Relaxed surfaces of Sm5TlSi2 (I4/mcm)

Miller indices refer to the conventional cell with roughly a = 7.8 Å, c = 14.5 Å. A slab's termination, or an adsorbate's site, needn't be the most stable one. Unless it was free, the lattice is the bulk crystal's, which may come from another functional.

A (001) slab (4 Si, 10 Sm and 2 Tl atoms), relaxed in RPBE:
16
Lattice="7.8902 0 0 0 7.8902 0 0 0 22.7872" pbc="T T F"
Tl 0 0 7.866
Sm 2.589 1.407 9.416
Sm 6.483 2.589 9.416
Sm 1.407 5.301 9.416
Sm 5.301 6.483 9.416
Sm 0 0 11.394
Si 4.896 0.916 11.394
Si 0.916 2.994 11.394
Sm 3.945 3.945 11.394
Si 6.975 4.896 11.394
Si 2.994 6.975 11.394
Sm 2.589 1.407 13.371
Sm 6.483 2.589 13.371
Sm 1.407 5.301 13.371
Sm 5.301 6.483 13.371
Tl 0 0 14.921

A (001) slab with H added as an adsorbate (1 H, 4 Si, 10 Sm and 2 Tl atoms), relaxed in RPBE with the first 11 atoms held:
17
Lattice="7.8902 0 0 0 7.8902 0 0 0 22.7872" pbc="T T F"
Tl 0 0 6.616
Sm 2.589 1.407 8.166
Sm 6.483 2.589 8.166
Sm 1.407 5.301 8.166
Sm 5.301 6.483 8.166
Sm 0 0 10.144
Si 4.896 0.916 10.144
Si 0.916 2.994 10.144
Sm 3.945 3.945 10.144
Si 6.975 4.896 10.144
Si 2.994 6.975 10.144
Sm 2.624 1.409 12.103
Sm 6.479 2.694 12.166
Sm 1.243 5.278 12.202
Sm 5.44 6.337 12.177
H 7.004 4.759 13.156
Tl 0.051 0.185 13.638

A (001) slab with H added as an adsorbate (1 H, 4 Si, 10 Sm and 2 Tl atoms), relaxed in RPBE with the first 11 atoms held:
17
Lattice="7.8902 0 0 0 7.8902 0 0 0 22.7872" pbc="T T F"
Tl 0 0 6.616
Sm 2.589 1.407 8.166
Sm 6.483 2.589 8.166
Sm 1.407 5.301 8.166
Sm 5.301 6.483 8.166
Sm 0 0 10.144
Si 4.896 0.916 10.144
Si 0.916 2.994 10.144
Sm 3.945 3.945 10.144
Si 6.975 4.896 10.144
Si 2.994 6.975 10.144
Sm 2.621 1.432 12.111
Sm 6.455 2.619 12.111
Sm 1.428 5.273 12.11
Sm 5.274 6.459 12.11
H 3.974 3.916 12.481
Tl -0.001 0.001 13.561

A (001) slab with H added as an adsorbate (1 H, 4 Si, 10 Sm and 2 Tl atoms), relaxed in RPBE with the first 11 atoms held:
17
Lattice="7.8902 0 0 0 7.8902 0 0 0 22.7872" pbc="T T F"
Tl 0 0 6.616
Sm 2.589 1.407 8.166
Sm 6.483 2.589 8.166
Sm 1.407 5.301 8.166
Sm 5.301 6.483 8.166
Sm 0 0 10.144
Si 4.896 0.916 10.144
Si 0.916 2.994 10.144
Sm 3.945 3.945 10.144
Si 6.975 4.896 10.144
Si 2.994 6.975 10.144
Sm 2.59 1.421 12.104
Sm 5.301 6.469 12.104
Sm 6.538 2.647 12.185
Sm 1.353 5.243 12.185
H 0 3.945 13.38
Tl 0 0 13.585

A (001) slab with OH added as an adsorbate (1 H, 1 O, 4 Si, 10 Sm and 2 Tl atoms), relaxed in RPBE with the first 11 atoms held:
18
Lattice="7.8902 0 0 0 7.8902 0 0 0 22.7872" pbc="T T F"
Tl 0 0 6.616
Sm 2.589 1.407 8.166
Sm 6.483 2.589 8.166
Sm 1.407 5.301 8.166
Sm 5.301 6.483 8.166
Sm 0 0 10.144
Si 4.896 0.916 10.144
Si 0.916 2.994 10.144
Sm 3.945 3.945 10.144
Si 6.975 4.896 10.144
Si 2.994 6.975 10.144
Sm 2.642 1.394 12.101
Sm 6.481 2.691 12.179
Sm 1.228 5.291 12.219
Sm 5.437 6.35 12.201
O 6.989 4.679 13.436
Tl 0.088 0.241 13.668
H 7.013 4.706 14.407

A (001) slab with OH added as an adsorbate (1 H, 1 O, 4 Si, 10 Sm and 2 Tl atoms), relaxed in RPBE with the first 11 atoms held:
18
Lattice="7.8902 0 0 0 7.8902 0 0 0 22.7872" pbc="T T F"
Tl 0 0 6.616
Sm 2.589 1.407 8.166
Sm 6.483 2.589 8.166
Sm 1.407 5.301 8.166
Sm 5.301 6.483 8.166
Sm 0 0 10.144
Si 4.896 0.916 10.144
Si 0.916 2.994 10.144
Sm 3.945 3.945 10.144
Si 6.975 4.896 10.144
Si 2.994 6.975 10.144
Sm 2.605 1.404 12.097
Sm 5.286 6.486 12.097
Sm 6.563 2.66 12.216
Sm 1.327 5.23 12.216
Tl 0 0 13.601
O 0 3.945 13.65
H 0 3.945 14.619

A (312) slab (20 Si, 50 Sm and 10 Tl atoms, net moment 15.8 μB), relaxed in r2SCAN+rVV10:
80
Lattice="8.9907 0 0 -4.5639 20.63 0 0 0 27.1172" pbc="T T F"
Tl -0.318 5.653 7.948
Sm 4.766 0.343 8.102
Sm 2.509 4.119 8.091
Si -0.468 11.626 8.409
Sm -1.072 8.772 8.581
Sm 5.702 12.204 8.614
Sm 2.438 7.48 8.842
Sm 4.869 17.933 8.936
Sm 7.912 2.476 9.03
Sm 5.589 5.839 9.116
Si 2.795 20.143 9.054
Si -3.003 15.102 9.17
Si 5.005 2.892 9.337
Sm -0.279 14.241 9.72
Sm 1.976 10.856 9.815
Tl 4.984 9.223 9.901
Sm 1.235 17.966 10.223
Tl -1.612 19.513 10.154
Sm 3.326 14.751 10.27
Si 3.042 5.199 10.72
Sm 2.479 2.067 10.902
Sm 0.122 5.518 10.965
Si 0.542 8.573 11.023
Sm -1.145 11.135 11.228
Si -2.92 13.684 11.186
Sm 5.849 0.818 11.352
Sm 4.453 20.071 11.63
Sm -2.417 16.682 11.656
Si 3.643 17.2 11.891
Sm 5.476 4.147 12.236
Sm 3.144 7.611 12.338
Sm 4.469 11.393 12.334
Tl 1.539 12.909 12.282
Tl -0.516 2.583 12.367
Sm 6.789 7.953 12.361
Si 2.005 18.929 13.022
Sm 1.189 15.978 13.305
Sm -0.954 19.494 13.333
Si 3.971 1.89 13.452
Sm 2.213 4.408 13.559
Sm 4.427 14.723 13.559
Si 0.456 6.925 13.665
Sm 0.817 9.952 13.784
Sm -1.326 13.467 13.812
Si -2.142 10.517 14.095
Sm 6.628 0.863 14.756
Sm 1.283 1.204 14.78
Tl 4.943 6.232 14.75
Tl -1.676 16.537 14.835
Sm 4.385 18.053 14.783
Sm 7.942 4.669 14.881
Si 5.21 12.246 15.226
Sm 4.401 9.375 15.488
Sm 2.28 12.764 15.461
Sm -1.422 7.997 15.765
Si 2.783 15.762 15.931
Sm 1.008 18.311 15.889
Si 3.885 0.243 16.095
Sm 4.305 3.298 16.152
Sm 1.948 6.749 16.215
Si 1.385 3.617 16.397
Sm 5.527 14.695 16.848
Sm -1.372 11.48 16.895
Tl 1.475 9.932 16.963
Tl 3.87 20.222 17.217
Sm -2.113 18.589 17.302
Sm 0.142 15.205 17.397
Si -0.578 5.924 17.78
Si 2.866 14.344 17.948
Sm 7.829 2.977 18.001
Sm 5.506 6.339 18.087
Si 6.058 9.303 18.063
Sm 3.985 11.512 18.181
Sm 1.989 1.336 18.275
Sm 5.499 0.043 18.536
Sm 3.151 17.242 18.503
Si 0.33 17.82 18.708
Sm 1.917 4.697 19.027
Sm -0.339 8.473 19.015
Tl 4.744 3.163 19.169

A (112) slab (12 Si, 30 Sm and 6 Tl atoms, net moment 6.6 μB), relaxed in r2SCAN+rVV10:
48
Lattice="8.9907 0 0 0 11.0392 0 0 0 28.5309" pbc="T T F"
Sm 5.8 11.036 7.967
Sm 7.517 8.055 8.477
Sm 2.513 6.408 8.739
Sm 2.272 10.154 8.793
Si 4.667 8.455 8.866
Tl 8.356 0.014 9.799
Sm 6.547 2.958 9.756
Si 3.926 1.393 9.873
Tl 8.587 5.497 9.942
Si 3.849 4.058 9.968
Sm 1.174 2.734 10.185
Sm 5.502 6.362 11.02
Si 3.091 8.295 10.996
Sm 5.479 10.193 11.198
Sm 0.136 8.289 11.53
Sm 2.254 5.527 12.077
Sm 2.201 11.031 12.087
Sm 4.319 2.752 12.623
Sm 7.951 0.87 13.026
Sm 7.948 4.603 13.041
Si 1.368 2.738 13.17
Sm 3.252 8.272 14.029
Tl 5.014 5.531 14.265
Si 0.519 6.944 14.265
Si 0.519 9.623 14.265
Tl 5.014 11.036 14.265
Sm 6.776 8.272 14.502
Si 8.66 2.738 15.361
Sm 2.078 0.87 15.505
Sm 2.081 4.603 15.49
Sm 5.71 2.752 15.908
Sm 7.828 11.031 16.443
Sm 7.775 5.527 16.454
Sm 0.902 8.289 17.001
Sm 4.55 10.193 17.332
Sm 4.527 6.362 17.511
Si 6.937 8.295 17.535
Sm 8.855 2.734 18.346
Si 6.18 4.058 18.563
Tl 1.442 5.497 18.588
Tl 1.673 0.014 18.732
Si 6.102 1.393 18.658
Sm 3.482 2.958 18.775
Si 5.361 8.455 19.665
Sm 7.757 10.154 19.738
Sm 7.516 6.408 19.792
Sm 2.511 8.055 20.054
Sm 4.228 11.036 20.564

A (102) slab (16 Si, 40 Sm and 8 Tl atoms, net moment 2.8 μB), relaxed in r2SCAN+rVV10:
64
Lattice="7.8059 0 0 0 21.0996 0 0 0 24.6178" pbc="T T F"
Si 4.866 0.496 7.896
Sm 2.522 8.07 7.862
Si 2.94 11.045 7.896
Sm 5.284 18.619 7.862
Sm 0.026 10.402 8.149
Sm 7.78 20.952 8.149
Sm 6.285 3 8.165
Sm 1.521 13.55 8.165
Tl 3.885 5.224 8.463
Tl 3.92 15.773 8.463
Sm 6.437 7.225 8.644
Sm 1.369 17.775 8.644
Sm 2.645 2.231 8.831
Sm 5.161 12.78 8.831
Si 4.788 9.779 9.005
Si 3.018 20.328 9.005
Si 0.898 8.331 10.324
Si 6.908 18.88 10.324
Sm 1.276 5.278 10.47
Sm 6.53 15.828 10.47
Sm 5.292 0.253 10.796
Sm 2.514 10.803 10.796
Tl 0.03 2.309 10.871
Sm 3.886 7.523 10.914
Tl 7.775 12.859 10.871
Sm 3.92 18.073 10.914
Sm 5.248 4.388 11.257
Sm 2.558 14.938 11.257
Sm 6.422 9.985 11.53
Sm 1.384 20.535 11.53
Si 6.823 6.971 11.617
Si 0.983 17.521 11.617
Si 2.92 5.465 13.001
Si 4.886 16.014 13.001
Sm 2.519 2.451 13.088
Sm 5.287 13.001 13.088
Sm 1.345 8.048 13.361
Sm 6.461 18.598 13.361
Sm 7.789 4.913 13.704
Tl 3.933 10.127 13.747
Sm 0.017 15.463 13.704
Tl 3.873 20.677 13.747
Sm 6.417 1.633 13.821
Sm 1.389 12.183 13.821
Sm 5.179 7.158 14.148
Sm 2.627 17.708 14.148
Si 4.801 4.105 14.294
Si 3.005 14.655 14.294
Si 0.885 2.658 15.613
Si 6.921 13.207 15.613
Sm 6.548 10.205 15.787
Sm 1.258 20.755 15.787
Sm 2.534 5.211 15.974
Sm 5.272 15.76 15.974
Tl 7.788 7.212 16.154
Tl 0.017 17.762 16.154
Sm 3.929 2.034 16.469
Sm 2.382 9.436 16.453
Sm 3.877 12.583 16.469
Sm 5.424 19.986 16.453
Si 6.843 1.391 16.722
Si 0.963 11.941 16.722
Sm 6.425 4.366 16.756
Sm 1.381 14.916 16.756

A (310) slab (20 Si, 50 Sm and 10 Tl atoms, net moment 16.3 μB), relaxed in r2SCAN+rVV10:
80
Lattice="14.2371 0 0 -7.1619 12.3046 0 0 0 26.5976" pbc="T T F"
Si 12.076 1.242 7.911
Sm -3.446 7.827 8.037
Sm -1.422 11.345 8.037
Sm 0.089 5.998 8.061
Sm 1.936 9.211 8.061
Sm 5.675 4.923 8.19
Sm -4.945 11.03 8.273
Tl 3.842 1.725 8.437
Tl 7.517 8.116 8.437
Si 2.961 6.484 8.491
Si 8.367 3.375 8.642
Sm 9.316 0.586 8.652
Sm 0.541 1.91 8.701
Sm 11.255 3.959 8.652
Sm 5.696 10.876 8.701
Si -0.745 8.615 9.09
Si -2.84 9.82 10.172
Sm 6.362 2.207 10.417
Sm 2.896 4.201 10.365
Sm 8.368 5.696 10.417
Sm 4.902 7.689 10.365
Si -6.623 11.995 10.693
Sm 12.081 1.24 10.837
Si 9.391 2.786 10.804
Tl -0.385 4.295 10.765
Tl 3.169 10.477 10.765
Sm 1.408 7.377 10.921
Sm 3.51 0.205 11.227
Sm 8.664 9.168 11.227
Sm -2.094 7.028 11.311
Sm -0.052 10.58 11.311
Si 5.644 4.941 11.399
Si 3.553 6.144 12.674
Sm 0.63 1.94 12.838
Sm 5.716 10.784 12.838
Sm 9.309 0.54 12.861
Sm 11.292 3.987 12.861
Tl 6.058 0.631 13.299
Sm 7.817 3.691 13.299
Tl 9.577 6.751 13.299
Si -0.224 8.315 13.285
Sm -2.882 9.844 13.299
Si -5.54 11.372 13.312
Sm 4.343 3.396 13.737
Sm 6.325 6.843 13.737
Sm 0.768 5.443 13.76
Sm 2.757 8.903 13.76
Si 12.082 1.239 13.924
Si 9.991 2.442 15.198
Sm 3.492 0.355 15.287
Sm 8.525 9.108 15.287
Sm -2.112 7.178 15.371
Sm -0.191 10.519 15.371
Sm 14.227 0.006 15.677
Tl 1.783 3.087 15.833
Si 6.244 4.596 15.794
Sm 3.553 6.143 15.761
Tl 5.304 9.21 15.833
Si 0.859 7.693 15.904
Sm 7.267 1.686 16.181
Sm -1.498 3.182 16.232
Sm 9.273 5.176 16.181
Sm 3.571 11.999 16.232
Si -2.924 9.868 16.426
Si -5.02 11.073 17.508
Sm 4.38 3.424 17.946
Sm 0.857 5.473 17.897
Sm 6.319 6.797 17.946
Sm 2.777 8.811 17.897
Si 7.268 4.007 17.956
Si 12.674 0.899 18.107
Tl -2.444 5.658 18.16
Tl 0.956 11.571 18.16
Sm -0.819 8.657 18.325
Sm 9.96 2.459 18.408
Sm 1.309 1.385 18.537
Sm 6.537 10.477 18.537
Sm -4.342 8.342 18.56
Sm -2.319 11.861 18.56
Si 3.559 6.14 18.687

A (112) slab (12 Si, 30 Sm and 6 Tl atoms, net moment 3.2 μB), relaxed in r2SCAN+rVV10 with the first 16 atoms held:
48
Lattice="8.9907 0 0 0 11.0392 0 0 0 27.9906" pbc="T T F"
Sm 5.602 0 12.087
Sm 5.602 5.52 12.087
Sm 7.701 8.279 12.627
Sm 2.338 6.382 13.045
Sm 2.338 10.177 13.045
Si 4.735 8.279 13.202
Sm 6.642 2.76 13.988
Tl 8.403 0 14.265
Si 3.908 1.413 14.265
Si 3.908 4.107 14.265
Tl 8.403 5.52 14.265
Sm 1.173 2.76 14.542
Si 3.081 8.279 15.329
Sm 5.477 6.382 15.486
Sm 5.477 10.177 15.486
Sm 0.114 8.279 15.904
Sm 0.328 5.639 7.932
Sm 0.328 10.92 7.932
Si 8.41 2.76 8.346
Sm 2.316 2.76 8.444
Sm 5.865 1.031 8.766
Sm 5.865 4.488 8.766
Tl 2.897 5.576 9.877
Si 7.387 6.706 9.873
Si 7.387 9.853 9.873
Tl 2.897 10.982 9.877
Sm 0.961 8.279 10.092
Sm 4.771 8.279 10.104
Sm 8.893 1.027 11.104
Si 6.358 2.76 11.109
Sm 8.893 4.492 11.104
Sm 3.441 2.76 11.597
Sm 2.188 0.004 16.423
Sm 2.188 5.515 16.423
Sm 4.336 2.76 17.018
Sm 7.933 0.781 17.535
Sm 7.933 4.739 17.535
Si 1.352 2.76 17.592
Sm 3.343 8.279 18.298
Si 0.615 7.019 18.562
Si 0.615 9.54 18.562
Tl 4.971 5.535 18.656
Tl 4.971 11.023 18.656
Sm 6.959 8.279 18.993
Si 8.895 2.76 19.568
Sm 2.059 0.821 19.786
Sm 2.059 4.698 19.786
Sm 6.041 2.76 20.037

A (215) slab (20 Si, 50 Sm and 10 Tl atoms, net moment 6.8 μB), relaxed in r2SCAN+rVV10 with the first 30 atoms held:
80
Lattice="14.2371 0 0 -3.5376 13.7906 0 0 0 26.1913" pbc="T T F"
Sm 9.957 1.111 11.034
Sm 13.423 0.562 11.097
Si 1.592 9.219 11.302
Si 4.254 12.703 11.329
Sm 3.533 6.855 11.441
Sm 7.01 11.476 11.51
Tl 3.909 3.595 11.584
Sm 0.657 3.978 11.854
Sm 12.097 6.079 12.135
Sm 9.3 8.179 12.416
Tl 6.049 8.562 12.686
Sm 2.948 0.682 12.76
Sm 6.425 5.302 12.829
Si 2.166 13.245 12.941
Si 8.365 2.939 12.967
Sm 0 11.046 13.236
Sm 10.772 11.595 13.173
Sm 3.465 10.497 13.299
Si 9.41 5.363 13.505
Si -2.166 8.847 13.531
Sm 11.35 2.999 13.643
Sm 0.59 7.62 13.712
Tl 8.189 13.53 13.787
Sm 8.474 0.122 14.056
Sm 5.678 2.223 14.337
Sm 2.881 4.323 14.618
Tl -0.371 4.706 14.888
Sm 0.005 1.446 15.031
Sm 7.228 10.616 14.962
Si 9.983 9.389 15.143
Sm 0.099 0.007 7.974
Sm 11.38 2.08 8.146
Tl 8.182 2.484 8.429
Sm 1.563 8.34 8.463
Sm 4.977 13.1 8.47
Sm 2.058 4.936 8.583
Si 4.241 7.109 8.64
Si 6.958 10.86 8.628
Sm -1.324 5.577 8.842
Sm 5.588 4.489 8.951
Si -0.056 2.756 9.075
Si 8.038 13.061 9.068
Sm 9.783 10.606 9.349
Sm 2.758 1.677 9.46
Tl 10.375 7.429 9.485
Sm 7.062 7.997 9.491
Sm 4.288 9.982 9.684
Sm 1.476 12.024 10.179
Tl -1.773 12.431 10.334
Sm 9.315 4.573 10.541
Si 12.106 3.328 10.744
Sm -1.398 9.177 10.654
Si 0.571 6.756 10.757
Sm 6.491 1.653 11.011
Si -1.619 12.86 15.184
Sm 11.292 6.658 15.476
Sm 7.82 7.114 15.457
Sm 4.335 7.729 15.494
Si 2.972 1.519 15.708
Si 5.655 4.94 15.785
Sm 1.395 12.9 15.8
Sm 8.441 3.652 15.951
Tl 1.739 9.689 15.973
Sm -1.46 10.065 16.282
Sm 9.949 12.12 16.781
Sm 10.696 0.264 17.001
Tl 7.445 0.717 16.993
Sm 1.037 6.683 17.071
Si 3.68 5.345 17.327
Si 6.35 9.034 17.313
Sm 4.371 11.238 17.33
Sm 12.219 3.847 17.515
Sm 4.905 2.612 17.65
Si 13.523 1.195 17.832
Si 7.279 11.222 17.839
Sm 1.495 3.295 17.87
Tl 9.511 5.801 18.008
Sm 9.29 8.989 17.992
Sm -1.564 13.717 18.011
Sm 6.235 6.32 18.388

A (001) slab (8 Si, 20 Sm and 4 Tl atoms, net moment 2.1 μB), relaxed in r2SCAN+rVV10:
32
Lattice="7.8059 0 0 0 7.8059 0 0 0 29.6538" pbc="T T F"
Tl 0 0 7.991
Sm 2.584 1.43 9.324
Sm 6.376 2.584 9.324
Sm 1.43 5.222 9.324
Sm 5.222 6.376 9.324
Sm 0 0 11.123
Si 4.836 0.929 11.253
Si 0.929 2.97 11.253
Si 6.877 4.836 11.253
Si 2.97 6.877 11.253
Sm 3.903 3.903 11.474
Sm 2.525 1.304 13.254
Sm 6.502 2.525 13.254
Sm 1.304 5.281 13.254
Sm 5.281 6.502 13.254
Tl 0 0 14.848
Tl 3.903 3.903 14.806
Sm 5.207 1.378 16.4
Sm 1.378 2.599 16.4
Sm 6.428 5.207 16.4
Sm 2.599 6.428 16.4
Sm 0 0 18.18
Si 2.974 0.933 18.4
Si 6.873 2.974 18.4
Si 0.933 4.832 18.4
Si 4.832 6.873 18.4
Sm 3.903 3.903 18.531
Sm 5.333 1.319 20.33
Sm 1.319 2.473 20.33
Sm 6.487 5.333 20.33
Sm 2.473 6.487 20.33
Tl 3.903 3.903 21.663

A (211) slab (16 Si, 40 Sm and 8 Tl atoms, net moment 12.1 μB), relaxed in r2SCAN+rVV10 with the first 24 atoms held:
64
Lattice="8.9907 0 0 -1.1752 14.1885 0 0 0 28.606" pbc="T T F"
Sm 5.727 2.694 11.873
Sm 2.338 7.379 11.979
Sm 3.254 13 12.293
Sm 5.602 6.161 12.401
Sm 6.775 13.51 12.509
Sm -0.125 4.943 12.823
Sm 5.477 9.628 12.929
Tl -0.588 8.168 13.249
Sm 2.099 1.571 13.459
Si 0.519 12.731 13.642
Si 8.123 2.101 13.683
Sm 2.213 10.175 14.096
Si 6.47 4.06 14.51
Si 3.908 7.618 14.55
Sm 3.503 4.59 14.733
Tl 5.014 12.182 14.944
Sm 7.94 10.722 15.263
Sm 5.727 1.218 15.369
Sm 6.642 6.839 15.683
Sm 0 0 15.791
Sm 1.173 7.349 15.899
Sm 2.089 12.971 16.213
Sm -0.125 3.467 16.319
Tl 2.801 2.007 16.639
Si 0.819 2.191 7.95
Sm 6.955 2.713 7.99
Si 7.262 5.59 8.044
Tl -0.343 10.525 8.338
Sm 2.363 8.79 8.586
Sm -1.01 13.638 8.573
Sm 0.998 5 8.803
Sm 2.342 12.308 8.929
Sm 4.583 5.623 9.08
Sm 5.562 10.969 9.446
Sm 3.232 1.645 9.524
Tl 6.177 0.084 9.794
Sm 7.632 7.788 9.895
Si 7.296 4.676 10.272
Si 4.7 8.282 10.364
Sm 0.087 2.175 10.775
Si 3.109 10.244 11.098
Si 0.572 13.771 11.108
Sm 0.148 10.752 11.371
Tl 2.816 4.179 11.518
Sm 4.261 9.559 16.847
Si 3.862 6.556 17.12
Si 1.333 10.098 17.114
Sm 5.584 3.989 17.455
Si 7.322 1.456 17.937
Si -0.371 12.053 17.922
Sm 5.669 12.587 18.023
Tl 8.429 6.001 18.417
Sm 7.806 9.222 18.522
Sm 2.394 4.519 18.702
Sm 1.091 0.538 19.069
Sm 2.136 8.11 19.277
Sm 4.656 1.169 19.4
Sm 5.45 6.723 19.635
Sm 2.155 11.685 19.557
Tl 4.929 9.933 19.943
Si 7.374 0.413 20.176
Sm 7.663 3.352 20.22
Si 4.819 3.96 20.273
Sm 7.366 11.943 20.773
